Relaxed structures from a DFT study of the etch step (*O)2SiF2 + CH2F2(g) → (*O)SiF3 + *OCH2F (CH2F2 breaking the Si-O back bond; once the site has reacted with 1 HF) on amorphous SiO2 with 4.1 OH per nm²

They can include metastable forms, forms that only their symmetry keeps from distorting, and reference structures, such as a clean host or a free molecule. Many lattices were held, and may come from another functional. Learned potentials proposed many of the starting structures, and made any amorphous part.

A slab (1 C, 4 F, 14 H, 59 O and 29 Si atoms), relaxed in r2SCAN+rVV10 with the first 34 atoms held:
107
Lattice="12.0481 0 0 -0.1842 12.0409 0 0 0 25" pbc="T T F"
H 6.495 8.504 6
H 1.397 2.37 6.221
H 5.891 4.253 6.189
H 11.44 11.547 6.235
O 0.269 11.591 6.618
O 0.771 2.226 6.933
O 8.161 3.645 7.092
H 10.633 4.226 7.212
Si 6.606 3.958 7.436
Si 6.571 8.685 7.449
Si 0.771 0.764 7.654
O 7.192 10.182 7.744
H 2.94 4.14 7.884
Si 9.444 3.98 8.027
O 5.941 2.668 8.148
O 7.549 7.546 8.092
O 5.076 8.57 8.086
O 2.237 0.405 8.21
O 6.488 5.182 8.481
O 9.145 0.083 8.704
O 11.695 0.874 8.784
O 9.067 5.368 8.81
O 3.884 10.753 8.875
O 9.703 2.679 8.951
Si 7.654 6.183 8.968
Si 7.948 10.878 9.001
Si 3.326 0.06 9.347
Si 10.2 1.178 9.301
Si 4.285 9.267 9.312
O 8.806 9.659 9.647
O 2.968 8.441 9.835
O 6.863 11.426 10.101
O 5.329 9.28 10.562
O 2.308 11.819 10.685
Si 2.95 4.259 9.35
O 2.956 5.858 9.495
Si 5.349 2.516 9.645
O 4.478 1.15 9.659
O 4.321 3.704 10.003
O 1.723 3.547 10.175
O 7.351 6.471 10.525
O 6.602 2.639 10.648
Si 2.86 7.019 10.584
O 10.262 1.036 10.906
Si 9.271 9.53 11.197
O 1.441 6.8 11.34
O 10.817 9.903 11.4
O 4.163 7.028 11.564
Si 1.281 3.235 11.716
Si 7.155 11.559 11.709
O 11.722 3.055 11.788
O 9.004 8.054 11.769
O 9.041 3.148 11.897
Si 4.99 8.396 11.912
Si 10.363 2.199 12.039
Si 7.506 2.57 11.994
Si 7.694 7.117 11.956
O 8.377 10.562 12.072
Si 2.058 0.258 12.158
O 7.759 0.982 12.18
O 2.039 1.889 12.27
O 0.369 11.768 12.334
O 6.433 7.995 12.502
O 1.706 4.523 12.641
Si 11.629 10.411 12.699
Si 1.212 6.075 12.774
O 5.971 11.167 12.752
O 4.018 9.232 12.891
O 8.037 6.027 13.073
O 0.575 9.206 13.103
O 6.684 3.241 13.192
O 11.739 6.112 13.343
O 2.807 11.599 13.291
O 10.41 1.5 13.491
O 2.039 7.033 13.815
H 7.189 3.653 13.92
O 10.632 10.869 13.902
Si 3.436 10.266 13.992
Si 1.28 8.398 14.332
H 7.995 9.828 14.325
H 3.279 3.383 14.397
Si 6.136 11.037 14.378
Si 10.723 0.323 14.558
Si 8.274 6.128 14.679
O 7.145 9.817 14.787
Si 11.299 6.502 14.888
O 9.726 6.813 14.942
O 2.366 9.45 14.913
O 4.658 10.734 14.945
O 6.88 0.364 15.042
H 2.97 1.73 15.137
O 8.206 4.558 15.096
C 2.864 2.813 15.229
O 0.076 0.599 15.311
F 1.496 3.095 15.289
O 0.098 7.853 15.304
H 7.066 7.917 15.341
H 0.345 1.512 15.466
O 7.138 6.958 15.456
O 9.488 0.264 15.603
H 0.377 4.834 15.92
O 11.57 5.275 15.904
H 8.256 4.254 16.006
Si 8.035 0.656 16.125
F 3.402 3.232 16.392
F 7.983 2.192 16.483
F 7.556 11.92 17.456

A slab (1 C, 4 F, 14 H, 59 O and 29 Si atoms), relaxed in r2SCAN+rVV10 with the first 34 atoms held:
107
Lattice="12.0481 0 0 -0.1842 12.0409 0 0 0 25" pbc="T T F"
H 6.495 8.504 6
H 1.397 2.37 6.221
H 5.891 4.253 6.189
H 11.44 11.547 6.235
O 0.269 11.591 6.618
O 0.771 2.226 6.933
O 8.161 3.645 7.092
H 10.633 4.226 7.212
Si 6.606 3.958 7.436
Si 6.571 8.685 7.449
Si 0.771 0.764 7.654
O 7.192 10.182 7.744
H 2.94 4.14 7.884
Si 9.444 3.98 8.027
O 5.941 2.668 8.148
O 7.549 7.546 8.092
O 5.076 8.57 8.086
O 2.237 0.405 8.21
O 6.488 5.182 8.481
O 9.145 0.083 8.704
O 11.695 0.874 8.784
O 9.067 5.368 8.81
O 3.884 10.753 8.875
O 9.703 2.679 8.951
Si 7.654 6.183 8.968
Si 7.948 10.878 9.001
Si 3.326 0.06 9.347
Si 10.2 1.178 9.301
Si 4.285 9.267 9.312
O 8.806 9.659 9.647
O 2.968 8.441 9.835
O 6.863 11.426 10.101
O 5.329 9.28 10.562
O 2.308 11.819 10.685
Si 2.957 4.262 9.349
O 2.957 5.861 9.488
Si 5.351 2.515 9.644
O 4.476 1.152 9.662
O 4.331 3.71 10.003
O 1.736 3.549 10.179
O 7.358 6.475 10.529
O 6.615 2.636 10.632
Si 2.866 7.016 10.583
O 10.266 1.033 10.906
Si 9.271 9.542 11.197
O 1.455 6.787 11.351
O 10.823 9.909 11.391
O 4.177 7.018 11.552
Si 1.3 3.23 11.721
Si 7.153 11.561 11.713
O 11.738 3.052 11.779
O 9.009 8.065 11.769
O 9.058 3.148 11.892
Si 4.989 8.394 11.907
Si 10.38 2.202 12.03
Si 7.521 2.576 11.975
Si 7.696 7.136 11.957
O 8.395 10.59 12.06
Si 2.073 0.256 12.162
O 7.749 0.991 12.188
O 2.051 1.884 12.268
O 0.384 11.763 12.346
O 6.433 8.009 12.509
O 1.709 4.509 12.657
Si 11.638 10.404 12.688
Si 1.223 6.059 12.785
O 5.973 11.169 12.764
O 3.99 9.216 12.868
O 8.042 6.056 13.09
O 0.568 9.19 13.095
O 6.705 3.293 13.152
O 11.738 6.101 13.34
O 2.829 11.595 13.285
O 10.436 1.51 13.49
O 2.035 7.028 13.826
H 7.212 3.731 13.861
O 10.649 10.871 13.902
Si 3.439 10.251 13.981
Si 1.282 8.398 14.326
Si 6.108 11.155 14.407
Si 10.764 0.328 14.537
H 4.792 1.483 14.581
Si 8.264 6.198 14.691
H 8.167 10.396 14.848
Si 11.333 6.501 14.88
O 2.357 9.454 14.908
O 7.246 10.11 14.908
O 4.664 10.671 14.938
O 6.611 0.593 15.026
O 9.756 6.774 14.975
O 8.083 4.647 15.159
O 0.117 0.593 15.302
C 5.594 1.502 15.328
O 0.098 7.867 15.311
H 7.183 8.091 15.295
H 6.033 2.494 15.416
O 7.188 7.131 15.436
H 0.373 1.487 15.542
O 9.511 0.25 15.581
O 11.778 5.259 15.832
H 8.194 4.353 16.066
F 5.038 1.175 16.549
F 8.243 2.273 16.708
H 0.04 5.466 16.716
Si 8.929 0.87 16.929
F 7.731 11.936 17.604
F 10.1 1.142 17.944

A slab (1 C, 4 F, 14 H, 59 O and 29 Si atoms), relaxed in r2SCAN+rVV10 with the first 34 atoms held:
107
Lattice="12.0481 0 0 -0.1842 12.0409 0 0 0 25" pbc="T T F"
H 6.495 8.504 6
H 1.397 2.37 6.221
H 5.891 4.253 6.189
H 11.44 11.547 6.235
O 0.269 11.591 6.618
O 0.771 2.226 6.933
O 8.161 3.645 7.092
H 10.633 4.226 7.212
Si 6.606 3.958 7.436
Si 6.571 8.685 7.449
Si 0.771 0.764 7.654
O 7.192 10.182 7.744
H 2.94 4.14 7.884
Si 9.444 3.98 8.027
O 5.941 2.668 8.148
O 7.549 7.546 8.092
O 5.076 8.57 8.086
O 2.237 0.405 8.21
O 6.488 5.182 8.481
O 9.145 0.083 8.704
O 11.695 0.874 8.784
O 9.067 5.368 8.81
O 3.884 10.753 8.875
O 9.703 2.679 8.951
Si 7.654 6.183 8.968
Si 7.948 10.878 9.001
Si 3.326 0.06 9.347
Si 10.2 1.178 9.301
Si 4.285 9.267 9.312
O 8.806 9.659 9.647
O 2.968 8.441 9.835
O 6.863 11.426 10.101
O 5.329 9.28 10.562
O 2.308 11.819 10.685
Si 2.951 4.26 9.349
O 2.956 5.858 9.496
Si 5.349 2.516 9.645
O 4.477 1.15 9.659
O 4.322 3.705 10.003
O 1.723 3.546 10.174
O 7.352 6.472 10.525
O 6.601 2.639 10.648
Si 2.86 7.02 10.585
O 10.261 1.037 10.906
Si 9.27 9.529 11.197
O 1.441 6.801 11.339
O 10.816 9.903 11.402
O 4.162 7.029 11.565
Si 1.28 3.235 11.714
Si 7.155 11.559 11.709
O 11.721 3.059 11.783
O 9.004 8.054 11.769
O 9.039 3.149 11.896
Si 4.99 8.397 11.912
Si 10.362 2.203 12.037
Si 7.505 2.57 11.994
Si 7.694 7.117 11.956
O 8.377 10.562 12.073
Si 2.058 0.258 12.158
O 7.759 0.982 12.181
O 2.037 1.89 12.269
O 0.37 11.767 12.332
O 6.433 7.994 12.502
O 1.704 4.523 12.639
Si 11.629 10.411 12.7
Si 1.211 6.075 12.773
O 5.973 11.166 12.755
O 4.019 9.234 12.892
O 8.037 6.026 13.073
O 0.572 9.206 13.107
O 6.681 3.239 13.192
O 11.738 6.113 13.341
O 2.807 11.6 13.291
O 10.413 1.506 13.489
O 2.038 7.031 13.816
H 7.185 3.651 13.921
O 10.634 10.875 13.904
Si 3.437 10.267 13.993
Si 1.28 8.397 14.333
H 7.994 9.822 14.325
H 3.299 3.498 14.384
Si 6.138 11.034 14.38
Si 10.731 0.331 14.556
Si 8.273 6.124 14.679
O 7.144 9.811 14.788
Si 11.3 6.498 14.888
O 9.726 6.806 14.943
O 2.366 9.449 14.914
O 4.658 10.736 14.946
O 6.89 0.359 15.044
H 3.078 1.82 15.098
O 8.201 4.554 15.095
C 2.93 2.896 15.215
O 0.09 0.606 15.3
F 1.555 3.12 15.318
O 0.1 7.849 15.305
H 7.065 7.914 15.342
H 0.373 1.515 15.45
O 7.138 6.954 15.456
O 9.5 0.276 15.606
H 0.389 4.848 15.938
O 11.572 5.268 15.899
H 8.247 4.25 16.005
Si 8.043 0.655 16.127
F 3.484 3.314 16.371
F 7.98 2.189 16.489
F 7.57 11.911 17.454

A slab (1 C, 4 F, 14 H, 59 O and 29 Si atoms), relaxed in r2SCAN+rVV10 with the first 34 atoms held:
107
Lattice="12.0481 0 0 -0.1842 12.0409 0 0 0 25" pbc="T T F"
H 6.495 8.504 6
H 1.397 2.37 6.221
H 5.891 4.253 6.189
H 11.44 11.547 6.235
O 0.269 11.591 6.618
O 0.771 2.226 6.933
O 8.161 3.645 7.092
H 10.633 4.226 7.212
Si 6.606 3.958 7.436
Si 6.571 8.685 7.449
Si 0.771 0.764 7.654
O 7.192 10.182 7.744
H 2.94 4.14 7.884
Si 9.444 3.98 8.027
O 5.941 2.668 8.148
O 7.549 7.546 8.092
O 5.076 8.57 8.086
O 2.237 0.405 8.21
O 6.488 5.182 8.481
O 9.145 0.083 8.704
O 11.695 0.874 8.784
O 9.067 5.368 8.81
O 3.884 10.753 8.875
O 9.703 2.679 8.951
Si 7.654 6.183 8.968
Si 7.948 10.878 9.001
Si 3.326 0.06 9.347
Si 10.2 1.178 9.301
Si 4.285 9.267 9.312
O 8.806 9.659 9.647
O 2.968 8.441 9.835
O 6.863 11.426 10.101
O 5.329 9.28 10.562
O 2.308 11.819 10.685
Si 2.952 4.26 9.349
O 2.968 5.859 9.491
Si 5.349 2.514 9.643
O 4.479 1.148 9.657
O 4.322 3.702 10.006
O 1.72 3.557 10.173
O 7.365 6.47 10.529
O 6.612 2.636 10.632
Si 2.861 7.018 10.58
O 10.256 1.037 10.906
Si 9.271 9.539 11.197
O 1.438 6.8 11.326
O 10.815 9.922 11.392
O 4.162 7.025 11.566
Si 1.283 3.236 11.716
Si 7.15 11.565 11.709
O 11.722 3.053 11.783
O 9.009 8.064 11.777
O 9.039 3.148 11.902
Si 4.994 8.393 11.911
Si 10.363 2.201 12.039
Si 7.502 2.575 11.987
Si 7.709 7.115 11.96
O 8.374 10.568 12.073
Si 2.066 0.267 12.16
O 7.749 0.987 12.187
O 2.049 1.896 12.256
O 0.371 11.788 12.339
O 6.434 7.977 12.504
O 1.692 4.529 12.639
Si 11.629 10.431 12.69
Si 1.198 6.079 12.76
O 5.968 11.164 12.751
O 4.027 9.222 12.899
O 8.072 6.029 13.077
O 0.573 9.223 13.089
O 6.656 3.267 13.155
O 11.721 6.137 13.317
O 2.813 11.589 13.278
O 10.41 1.504 13.493
O 2.026 7.042 13.801
H 7.138 3.651 13.915
O 10.626 10.88 13.893
H 4.061 4.435 13.96
Si 3.439 10.267 13.989
Si 1.27 8.412 14.316
H 7.985 9.826 14.278
Si 6.134 11.032 14.376
Si 10.715 0.327 14.559
Si 8.279 6.084 14.689
O 7.153 9.813 14.772
Si 11.339 6.481 14.888
O 2.364 9.449 14.907
O 4.661 10.721 14.948
O 6.883 0.357 15.042
C 4.063 4.854 14.968
H 4.287 5.921 15.014
O 9.754 6.684 15.01
O 8.138 4.517 15.096
O 0.077 0.568 15.313
O 0.086 7.871 15.286
H 7.102 7.91 15.329
O 7.153 6.949 15.448
F 2.816 4.649 15.527
O 9.488 0.295 15.613
F 4.963 4.176 15.728
H 0.23 1.396 15.774
O 11.78 5.266 15.864
H 8.01 4.229 16.004
H 0.674 5.142 16.023
Si 8.024 0.647 16.135
F 7.946 2.173 16.531
F 7.561 11.876 17.449

A slab (1 C, 4 F, 14 H, 59 O and 29 Si atoms), relaxed in r2SCAN+rVV10 with the first 34 atoms held:
107
Lattice="12.0481 0 0 -0.1842 12.0409 0 0 0 25" pbc="T T F"
H 6.495 8.504 6
H 1.397 2.37 6.221
H 5.891 4.253 6.189
H 11.44 11.547 6.235
O 0.269 11.591 6.618
O 0.771 2.226 6.933
O 8.161 3.645 7.092
H 10.633 4.226 7.212
Si 6.606 3.958 7.436
Si 6.571 8.685 7.449
Si 0.771 0.764 7.654
O 7.192 10.182 7.744
H 2.94 4.14 7.884
Si 9.444 3.98 8.027
O 5.941 2.668 8.148
O 7.549 7.546 8.092
O 5.076 8.57 8.086
O 2.237 0.405 8.21
O 6.488 5.182 8.481
O 9.145 0.083 8.704
O 11.695 0.874 8.784
O 9.067 5.368 8.81
O 3.884 10.753 8.875
O 9.703 2.679 8.951
Si 7.654 6.183 8.968
Si 7.948 10.878 9.001
Si 3.326 0.06 9.347
Si 10.2 1.178 9.301
Si 4.285 9.267 9.312
O 8.806 9.659 9.647
O 2.968 8.441 9.835
O 6.863 11.426 10.101
O 5.329 9.28 10.562
O 2.308 11.819 10.685
Si 2.957 4.264 9.351
O 2.97 5.863 9.492
Si 5.353 2.514 9.647
O 4.48 1.148 9.657
O 4.329 3.706 10.002
O 1.729 3.567 10.184
O 7.352 6.474 10.524
Si 2.865 7.019 10.586
O 6.609 2.63 10.65
O 10.264 1.032 10.905
Si 9.268 9.528 11.196
O 1.449 6.794 11.346
O 10.811 9.917 11.391
O 4.169 7.03 11.566
Si 1.293 3.24 11.725
Si 7.15 11.563 11.707
O 11.731 3.053 11.779
O 9.011 8.051 11.771
O 9.054 3.143 11.901
Si 4.992 8.399 11.913
Si 10.379 2.196 12.038
Si 7.519 2.567 11.994
Si 7.695 7.119 11.953
O 8.355 10.542 12.079
Si 2.065 0.269 12.158
O 7.777 0.977 12.183
O 2.051 1.893 12.253
O 0.373 11.78 12.343
O 6.44 8.007 12.501
O 1.695 4.523 12.661
Si 11.632 10.42 12.686
O 5.956 11.191 12.748
Si 1.215 6.074 12.784
O 4.025 9.23 12.899
O 8.024 6.03 13.076
O 0.577 9.213 13.082
O 6.702 3.238 13.193
O 2.812 11.596 13.279
O 11.739 6.128 13.351
O 10.436 1.49 13.487
O 2.037 7.043 13.821
H 7.199 3.649 13.923
O 10.626 10.861 13.891
Si 3.436 10.274 13.988
H 7.902 9.808 14.112
Si 1.28 8.413 14.317
Si 6.119 11.062 14.372
Si 10.712 0.318 14.557
Si 8.269 6.155 14.678
O 7.171 9.861 14.745
Si 11.293 6.535 14.886
O 9.721 6.853 14.915
O 2.356 9.469 14.909
O 4.654 10.732 14.951
O 6.842 0.387 15.058
O 8.213 4.596 15.126
O 0.022 0.706 15.342
O 0.094 7.887 15.294
H 7.057 7.96 15.294
O 7.145 7.007 15.451
O 9.454 0.232 15.577
O 11.547 5.327 15.929
H 8.31 4.31 16.037
H 9.879 9.292 15.965
H 0.256 0.133 16.08
Si 8.019 0.665 16.114
H 0.391 5.091 16.191
F 7.996 2.196 16.485
C 10.119 9.542 17
F 11.246 10.338 16.995
H 9.329 10.077 17.53
F 7.563 11.921 17.451
F 10.419 8.406 17.676

A slab (1 C, 4 F, 14 H, 59 O and 29 Si atoms), relaxed in r2SCAN+rVV10 with the first 34 atoms held:
107
Lattice="12.0481 0 0 -0.1842 12.0409 0 0 0 25" pbc="T T F"
H 6.495 8.504 6
H 1.397 2.37 6.221
H 5.891 4.253 6.189
H 11.44 11.547 6.235
O 0.269 11.591 6.618
O 0.771 2.226 6.933
O 8.161 3.645 7.092
H 10.633 4.226 7.212
Si 6.606 3.958 7.436
Si 6.571 8.685 7.449
Si 0.771 0.764 7.654
O 7.192 10.182 7.744
H 2.94 4.14 7.884
Si 9.444 3.98 8.027
O 5.941 2.668 8.148
O 7.549 7.546 8.092
O 5.076 8.57 8.086
O 2.237 0.405 8.21
O 6.488 5.182 8.481
O 9.145 0.083 8.704
O 11.695 0.874 8.784
O 9.067 5.368 8.81
O 3.884 10.753 8.875
O 9.703 2.679 8.951
Si 7.654 6.183 8.968
Si 7.948 10.878 9.001
Si 3.326 0.06 9.347
Si 10.2 1.178 9.301
Si 4.285 9.267 9.312
O 8.806 9.659 9.647
O 2.968 8.441 9.835
O 6.863 11.426 10.101
O 5.329 9.28 10.562
O 2.308 11.819 10.685
Si 2.948 4.266 9.351
O 2.973 5.865 9.491
Si 5.346 2.517 9.639
O 4.483 1.148 9.66
O 4.317 3.701 10.007
O 1.714 3.575 10.182
O 7.343 6.468 10.532
O 6.627 2.673 10.607
Si 2.863 7.02 10.585
O 10.252 1.024 10.905
Si 9.282 9.544 11.2
O 1.454 6.79 11.349
O 10.844 9.849 11.403
O 4.165 7.037 11.569
Si 1.283 3.245 11.725
Si 7.16 11.55 11.717
O 11.721 3.049 11.794
O 8.965 8.074 11.786
O 9.047 3.127 11.869
Si 4.967 8.42 11.917
Si 10.371 2.183 12.037
Si 7.507 2.578 11.965
Si 7.66 7.142 11.956
O 8.46 10.654 12.032
Si 2.05 0.271 12.152
O 7.639 1.001 12.226
O 2.037 1.897 12.248
O 0.359 11.772 12.303
O 6.404 8.006 12.525
O 1.696 4.522 12.663
Si 11.655 10.399 12.687
Si 1.238 6.081 12.795
O 6.024 11.042 12.758
O 3.992 9.249 12.891
O 7.939 6.011 13.087
O 0.629 9.217 13.089
O 6.758 3.321 13.19
H 6.826 4.285 13.16
O 2.794 11.617 13.281
O 11.763 6.154 13.355
O 10.386 1.477 13.488
O 2.074 7.049 13.819
O 10.682 10.855 13.91
Si 3.44 10.309 13.992
Si 1.333 8.424 14.326
Si 6.178 10.945 14.394
Si 10.758 0.308 14.551
Si 8.386 6.197 14.648
O 9.74 7.077 14.756
H 6.952 8.835 14.802
Si 11.291 6.62 14.86
O 2.392 9.481 14.931
O 7.165 9.777 14.896
O 4.661 10.776 14.931
O 6.984 0.273 14.986
O 0.145 0.595 15.246
H 8.186 3.996 15.307
O 8.768 4.766 15.296
O 0.151 7.905 15.315
O 7.163 6.995 15.367
O 9.575 0.282 15.657
H 0.293 1.422 15.71
O 11.48 5.442 15.949
Si 8.091 0.726 16.046
H 10.701 4.875 16.038
F 8.022 2.306 16.131
H 9.274 9.451 16.189
H 7.352 7.278 16.274
H 10.53 8.607 17.228
C 9.541 9.063 17.174
F 7.751 0.197 17.48
F 8.61 8.092 17.519
F 9.45 10.049 18.095

A slab (1 C, 4 F, 14 H, 59 O and 29 Si atoms), relaxed in r2SCAN+rVV10 with the first 34 atoms held:
107
Lattice="12.0481 0 0 -0.1842 12.0409 0 0 0 25" pbc="T T F"
H 6.495 8.504 6
H 1.397 2.37 6.221
H 5.891 4.253 6.189
H 11.44 11.547 6.235
O 0.269 11.591 6.618
O 0.771 2.226 6.933
O 8.161 3.645 7.092
H 10.633 4.226 7.212
Si 6.606 3.958 7.436
Si 6.571 8.685 7.449
Si 0.771 0.764 7.654
O 7.192 10.182 7.744
H 2.94 4.14 7.884
Si 9.444 3.98 8.027
O 5.941 2.668 8.148
O 7.549 7.546 8.092
O 5.076 8.57 8.086
O 2.237 0.405 8.21
O 6.488 5.182 8.481
O 9.145 0.083 8.704
O 11.695 0.874 8.784
O 9.067 5.368 8.81
O 3.884 10.753 8.875
O 9.703 2.679 8.951
Si 7.654 6.183 8.968
Si 7.948 10.878 9.001
Si 3.326 0.06 9.347
Si 10.2 1.178 9.301
Si 4.285 9.267 9.312
O 8.806 9.659 9.647
O 2.968 8.441 9.835
O 6.863 11.426 10.101
O 5.329 9.28 10.562
O 2.308 11.819 10.685
Si 2.952 4.262 9.351
O 2.958 5.862 9.488
Si 5.351 2.517 9.645
O 4.478 1.151 9.661
O 4.324 3.706 10.003
O 1.726 3.561 10.189
O 7.359 6.48 10.528
O 6.615 2.648 10.635
Si 2.868 7.017 10.584
O 10.264 1.027 10.905
Si 9.278 9.544 11.195
O 1.458 6.788 11.355
O 10.834 9.901 11.375
O 4.179 7.021 11.553
Si 1.296 3.231 11.731
Si 7.157 11.557 11.714
O 11.737 3.034 11.802
O 9.008 8.07 11.771
O 9.062 3.135 11.909
Si 4.99 8.396 11.908
Si 10.379 2.18 12.044
Si 7.518 2.578 11.981
Si 7.696 7.14 11.956
O 8.414 10.604 12.054
Si 2.076 0.264 12.16
O 7.73 0.991 12.19
O 2.063 1.889 12.261
O 0.389 11.764 12.346
O 6.434 8.015 12.508
O 1.701 4.512 12.669
Si 11.659 10.39 12.667
Si 1.225 6.065 12.79
O 5.986 11.146 12.767
O 3.988 9.218 12.869
O 8.031 6.056 13.087
O 0.607 9.183 13.055
O 6.708 3.298 13.16
O 2.832 11.605 13.286
O 11.75 6.123 13.361
O 10.422 1.455 13.487
O 2.051 7.024 13.834
H 7.222 3.734 13.865
O 10.682 10.827 13.901
Si 3.444 10.26 13.975
Si 1.295 8.402 14.31
Si 6.116 11.148 14.41
Si 10.767 0.287 14.535
H 4.819 1.502 14.611
Si 8.258 6.214 14.689
Si 11.308 6.537 14.894
O 2.352 9.473 14.904
O 7.245 10.099 14.921
O 4.664 10.682 14.938
O 6.636 0.588 15.016
O 9.737 6.832 14.952
H 8.153 10.424 14.973
O 8.109 4.664 15.168
O 0.082 0.745 15.28
C 5.633 1.504 15.345
O 0.105 7.895 15.294
H 7.168 8.097 15.291
H 6.084 2.489 15.443
O 7.165 7.136 15.423
O 9.525 0.148 15.591
O 11.585 5.338 15.947
H 0.436 0.216 16
H 8.321 4.372 16.058
H 0.437 5.083 16.159
F 5.093 1.163 16.57
F 8.357 2.24 16.707
Si 8.969 0.808 16.937
F 7.72 11.923 17.603
F 10.152 0.996 17.956

A slab (1 C, 4 F, 14 H, 59 O and 29 Si atoms), relaxed in r2SCAN+rVV10 with the first 34 atoms held:
107
Lattice="12.0481 0 0 -0.1842 12.0409 0 0 0 25" pbc="T T F"
H 6.495 8.504 6
H 1.397 2.37 6.221
H 5.891 4.253 6.189
H 11.44 11.547 6.235
O 0.269 11.591 6.618
O 0.771 2.226 6.933
O 8.161 3.645 7.092
H 10.633 4.226 7.212
Si 6.606 3.958 7.436
Si 6.571 8.685 7.449
Si 0.771 0.764 7.654
O 7.192 10.182 7.744
H 2.94 4.14 7.884
Si 9.444 3.98 8.027
O 5.941 2.668 8.148
O 7.549 7.546 8.092
O 5.076 8.57 8.086
O 2.237 0.405 8.21
O 6.488 5.182 8.481
O 9.145 0.083 8.704
O 11.695 0.874 8.784
O 9.067 5.368 8.81
O 3.884 10.753 8.875
O 9.703 2.679 8.951
Si 7.654 6.183 8.968
Si 7.948 10.878 9.001
Si 3.326 0.06 9.347
Si 10.2 1.178 9.301
Si 4.285 9.267 9.312
O 8.806 9.659 9.647
O 2.968 8.441 9.835
O 6.863 11.426 10.101
O 5.329 9.28 10.562
O 2.308 11.819 10.685
Si 2.96 4.263 9.349
O 2.96 5.861 9.487
Si 5.352 2.515 9.644
O 4.476 1.152 9.661
O 4.334 3.711 10.003
O 1.74 3.549 10.18
O 7.359 6.474 10.529
O 6.617 2.632 10.632
Si 2.866 7.016 10.584
O 10.268 1.034 10.906
Si 9.267 9.54 11.199
O 1.454 6.786 11.349
O 10.816 9.914 11.394
O 4.177 7.02 11.553
Si 1.302 3.231 11.721
Si 7.149 11.563 11.712
O 11.74 3.056 11.773
O 9.008 8.062 11.77
O 9.06 3.15 11.888
Si 4.989 8.395 11.908
Si 10.383 2.204 12.028
Si 7.525 2.575 11.974
Si 7.695 7.133 11.958
O 8.382 10.58 12.065
Si 2.072 0.256 12.163
O 7.757 0.989 12.187
O 2.05 1.883 12.268
O 0.383 11.763 12.349
O 6.433 8.008 12.508
O 1.711 4.51 12.657
Si 11.631 10.409 12.692
Si 1.224 6.059 12.784
O 5.963 11.179 12.757
O 3.992 9.217 12.87
O 8.039 6.052 13.09
O 0.557 9.192 13.101
O 6.707 3.291 13.15
O 11.738 6.1 13.34
O 2.827 11.594 13.286
O 10.444 1.516 13.488
O 2.033 7.032 13.824
H 7.215 3.727 13.859
O 10.635 10.878 13.9
Si 3.437 10.251 13.983
Si 1.278 8.399 14.328
Si 6.102 11.159 14.4
Si 10.753 0.334 14.541
H 4.764 1.465 14.601
Si 8.265 6.191 14.692
H 8.161 10.323 14.669
Si 11.331 6.5 14.879
O 2.355 9.454 14.908
O 7.244 10.111 14.886
O 4.663 10.673 14.941
O 6.602 0.598 15.016
O 9.754 6.778 14.969
O 8.097 4.638 15.158
O 0.108 0.579 15.309
C 5.583 1.504 15.328
O 0.097 7.864 15.314
H 7.175 8.075 15.312
H 6.016 2.5 15.391
O 7.185 7.115 15.443
O 9.494 0.279 15.573
H 0.344 1.458 15.614
O 11.769 5.256 15.832
H 8.164 4.354 16.073
F 5.061 1.189 16.566
F 8.195 2.25 16.748
H 0.017 5.463 16.721
Si 8.894 0.848 16.934
F 7.706 11.887 17.583
F 10.057 1.103 17.962

A slab (1 C, 4 F, 14 H, 59 O and 29 Si atoms), relaxed in r2SCAN+rVV10 with the first 34 atoms held:
107
Lattice="12.0481 0 0 -0.1842 12.0409 0 0 0 25" pbc="T T F"
H 6.495 8.504 6
H 1.397 2.37 6.221
H 5.891 4.253 6.189
H 11.44 11.547 6.235
O 0.269 11.591 6.618
O 0.771 2.226 6.933
O 8.161 3.645 7.092
H 10.633 4.226 7.212
Si 6.606 3.958 7.436
Si 6.571 8.685 7.449
Si 0.771 0.764 7.654
O 7.192 10.182 7.744
H 2.94 4.14 7.884
Si 9.444 3.98 8.027
O 5.941 2.668 8.148
O 7.549 7.546 8.092
O 5.076 8.57 8.086
O 2.237 0.405 8.21
O 6.488 5.182 8.481
O 9.145 0.083 8.704
O 11.695 0.874 8.784
O 9.067 5.368 8.81
O 3.884 10.753 8.875
O 9.703 2.679 8.951
Si 7.654 6.183 8.968
Si 7.948 10.878 9.001
Si 3.326 0.06 9.347
Si 10.2 1.178 9.301
Si 4.285 9.267 9.312
O 8.806 9.659 9.647
O 2.968 8.441 9.835
O 6.863 11.426 10.101
O 5.329 9.28 10.562
O 2.308 11.819 10.685
Si 2.953 4.262 9.351
O 2.96 5.862 9.487
Si 5.351 2.516 9.645
O 4.478 1.151 9.661
O 4.325 3.706 10.003
O 1.727 3.562 10.188
O 7.358 6.479 10.528
O 6.613 2.647 10.637
Si 2.869 7.017 10.583
O 10.265 1.029 10.905
Si 9.277 9.542 11.195
O 1.459 6.787 11.353
O 10.834 9.898 11.377
O 4.178 7.022 11.555
Si 1.296 3.231 11.73
Si 7.158 11.557 11.714
O 11.737 3.038 11.8
O 9.008 8.067 11.769
O 9.061 3.136 11.907
Si 4.991 8.397 11.909
Si 10.379 2.183 12.042
Si 7.519 2.577 11.982
Si 7.695 7.139 11.956
O 8.412 10.601 12.054
Si 2.074 0.263 12.16
O 7.734 0.99 12.189
O 2.059 1.887 12.261
O 0.388 11.76 12.345
O 6.435 8.016 12.508
O 1.703 4.511 12.669
Si 11.656 10.389 12.67
Si 1.228 6.064 12.788
O 5.985 11.149 12.768
O 3.991 9.219 12.872
O 8.029 6.055 13.088
O 0.6 9.18 13.065
O 6.71 3.295 13.164
O 2.83 11.604 13.286
O 11.753 6.119 13.361
O 10.426 1.461 13.488
O 2.055 7.024 13.831
H 7.226 3.733 13.866
O 10.679 10.831 13.901
Si 3.444 10.261 13.977
Si 1.296 8.397 14.314
Si 6.116 11.153 14.41
Si 10.77 0.292 14.533
H 4.8 1.483 14.696
Si 8.259 6.219 14.689
Si 11.306 6.531 14.893
O 9.737 6.842 14.946
O 2.354 9.471 14.905
O 7.243 10.101 14.919
O 4.663 10.691 14.939
O 6.645 0.591 15.013
H 8.149 10.43 14.99
O 8.11 4.672 15.174
O 0.09 0.745 15.274
O 0.113 7.88 15.301
H 7.169 8.104 15.282
C 5.653 1.503 15.384
H 6.099 2.494 15.444
O 7.166 7.144 15.42
O 9.534 0.157 15.598
O 11.557 5.32 15.939
H 0.441 0.213 15.992
H 8.366 4.372 16.049
H 0.396 4.986 16.091
F 5.185 1.172 16.641
F 8.365 2.249 16.709
Si 8.98 0.819 16.943
F 7.736 11.93 17.612
F 10.164 1.014 17.959
